Relaxed surfaces of Fe2PN3 (Cmc21)

Miller indices refer to the conventional cell with roughly a = 9.4 Å, b = 5.5 Å, c = 4.8 Å. A slab's termination, or an adsorbate's site, needn't be the most stable one. Unless it was free, the lattice is the bulk crystal's, which may come from another functional.

A (310) slab with O added as an adsorbate (12 Fe, 18 N, 1 O and 6 P atoms, net moment 0.1 μB), relaxed in RPBE with the first 18 atoms held:
37
Lattice="4.8667 0 0 0 9.3718 0 0 0 21.2284" pbc="T T F"
P 0.087 5.936 5.939
N 1.944 9.147 6.074
N 2.003 3.167 6.226
N 1.768 5.864 6.377
Fe 0.138 9.192 6.418
Fe 0.207 2.693 6.512
Fe 2.214 1.352 6.83
N 4.231 4.596 6.922
N 4.428 7.341 6.864
P 2.51 4.511 6.983
Fe 2.466 7.629 7.053
N 4.118 1.303 7.386
N 2.107 4.488 8.637
Fe 4.63 7.486 8.798
N 1.471 1.125 9.012
P 4.632 1.288 8.969
Fe 0.132 4.419 8.968
N 1.826 7.751 8.97
N 4.26 2.688 9.745
Fe 2.558 6.02 9.742
P 2.2 9.152 9.75
N 3.905 9.315 9.703
Fe 2.185 2.96 9.922
N 4.54 5.957 10.069
N 1.696 9.137 11.337
Fe 0.023 2.801 11.667
P 0.064 5.921 11.726
N 1.782 5.823 11.794
N 1.985 3.099 11.854
Fe 4.654 9.081 11.885
Fe 2.632 7.749 12.245
Fe 2.562 1.245 12.337
N 4.166 4.574 12.303
N 4.44 7.272 12.476
N 4.379 1.283 12.633
P 2.519 4.508 12.69
O 2.182 4.501 14.132

A (310) slab (12 Fe, 18 N and 6 P atoms), relaxed in RPBE with the first 18 atoms held:
36
Lattice="4.8667 0 0 0 9.3718 0 0 0 21.2284" pbc="T T F"
P 0.087 5.936 5.939
N 1.944 9.147 6.074
N 2.003 3.167 6.226
N 1.768 5.864 6.377
Fe 0.138 9.192 6.418
Fe 0.207 2.693 6.512
Fe 2.214 1.352 6.83
N 4.231 4.596 6.922
N 4.428 7.341 6.864
P 2.51 4.511 6.983
Fe 2.466 7.629 7.053
N 4.118 1.303 7.386
N 2.107 4.488 8.637
Fe 4.63 7.486 8.798
N 1.471 1.125 9.012
P 4.632 1.288 8.969
Fe 0.132 4.419 8.968
N 1.826 7.751 8.97
N 4.258 2.688 9.745
Fe 2.563 6.021 9.747
P 2.199 9.152 9.747
N 3.905 9.315 9.705
Fe 2.2 2.952 9.918
N 4.537 5.952 10.077
N 1.685 9.135 11.329
Fe 0.028 2.809 11.664
P 0.074 5.925 11.73
N 1.989 3.097 11.849
N 1.794 5.839 11.79
Fe 4.646 9.085 11.879
Fe 2.638 7.743 12.201
Fe 2.568 1.247 12.295
N 4.197 4.574 12.335
N 4.433 7.271 12.486
N 4.375 1.29 12.638
P 2.516 4.501 12.775

A (310) slab with CO added as an adsorbate (1 C, 12 Fe, 18 N, 1 O and 6 P atoms, net moment 1.1 μB), relaxed in RPBE with the first 18 atoms held:
38
Lattice="4.8667 0 0 0 9.3718 0 0 0 21.2284" pbc="T T F"
P 0.087 5.936 5.939
N 1.944 9.147 6.074
N 2.003 3.167 6.226
N 1.768 5.864 6.377
Fe 0.138 9.192 6.418
Fe 0.207 2.693 6.512
Fe 2.214 1.352 6.83
N 4.231 4.596 6.922
N 4.428 7.341 6.864
P 2.51 4.511 6.983
Fe 2.466 7.629 7.053
N 4.118 1.303 7.386
N 2.107 4.488 8.637
Fe 4.63 7.486 8.798
N 1.471 1.125 9.012
P 4.632 1.288 8.969
Fe 0.132 4.419 8.968
N 1.826 7.751 8.97
P 2.228 9.159 9.711
N 3.91 9.309 9.661
N 4.259 2.687 9.75
Fe 2.474 6.003 9.79
Fe 2.202 2.958 9.945
N 4.47 5.96 10.074
N 1.779 9.167 11.321
Fe 0.037 2.832 11.656
P 0 5.943 11.72
N 1.725 5.893 11.801
N 1.984 3.085 11.887
Fe 0.042 9.034 12.139
Fe 2.639 1.208 12.322
N 4.146 4.593 12.339
N 4.295 7.296 12.457
Fe 2.487 7.84 12.475
N 4.422 1.303 12.625
P 2.467 4.524 12.796
C 2.239 8.064 14.247
O 2.087 8.216 15.387

A (310) slab (12 Fe, 18 N and 6 P atoms, net moment 1.5 μB), relaxed in RPBE with the first 18 atoms held:
36
Lattice="4.8667 0 0 0 9.3718 0 0 0 21.2284" pbc="T T F"
P 0.087 5.936 5.939
N 1.944 9.147 6.074
N 2.003 3.167 6.226
N 1.768 5.864 6.377
Fe 0.138 9.192 6.418
Fe 0.207 2.693 6.512
Fe 2.214 1.352 6.83
N 4.231 4.596 6.922
N 4.428 7.341 6.864
P 2.51 4.511 6.983
Fe 2.466 7.629 7.053
N 4.118 1.303 7.386
N 2.107 4.488 8.637
Fe 4.63 7.486 8.798
N 1.471 1.125 9.012
P 4.632 1.288 8.969
Fe 0.132 4.419 8.968
N 1.826 7.751 8.97
N 4.254 2.685 9.749
P 2.234 9.158 9.728
N 3.913 9.309 9.652
Fe 2.479 5.999 9.772
Fe 2.188 2.952 9.918
N 4.467 5.954 10.078
N 1.802 9.157 11.329
Fe 4.866 2.824 11.675
P 4.836 5.928 11.735
N 1.681 5.779 11.802
N 1.963 3.049 11.859
Fe 0.041 9.128 12.214
Fe 2.618 1.207 12.348
N 4.11 4.571 12.342
Fe 2.462 7.618 12.297
N 4.353 7.287 12.485
N 4.402 1.358 12.732
P 2.436 4.449 12.796
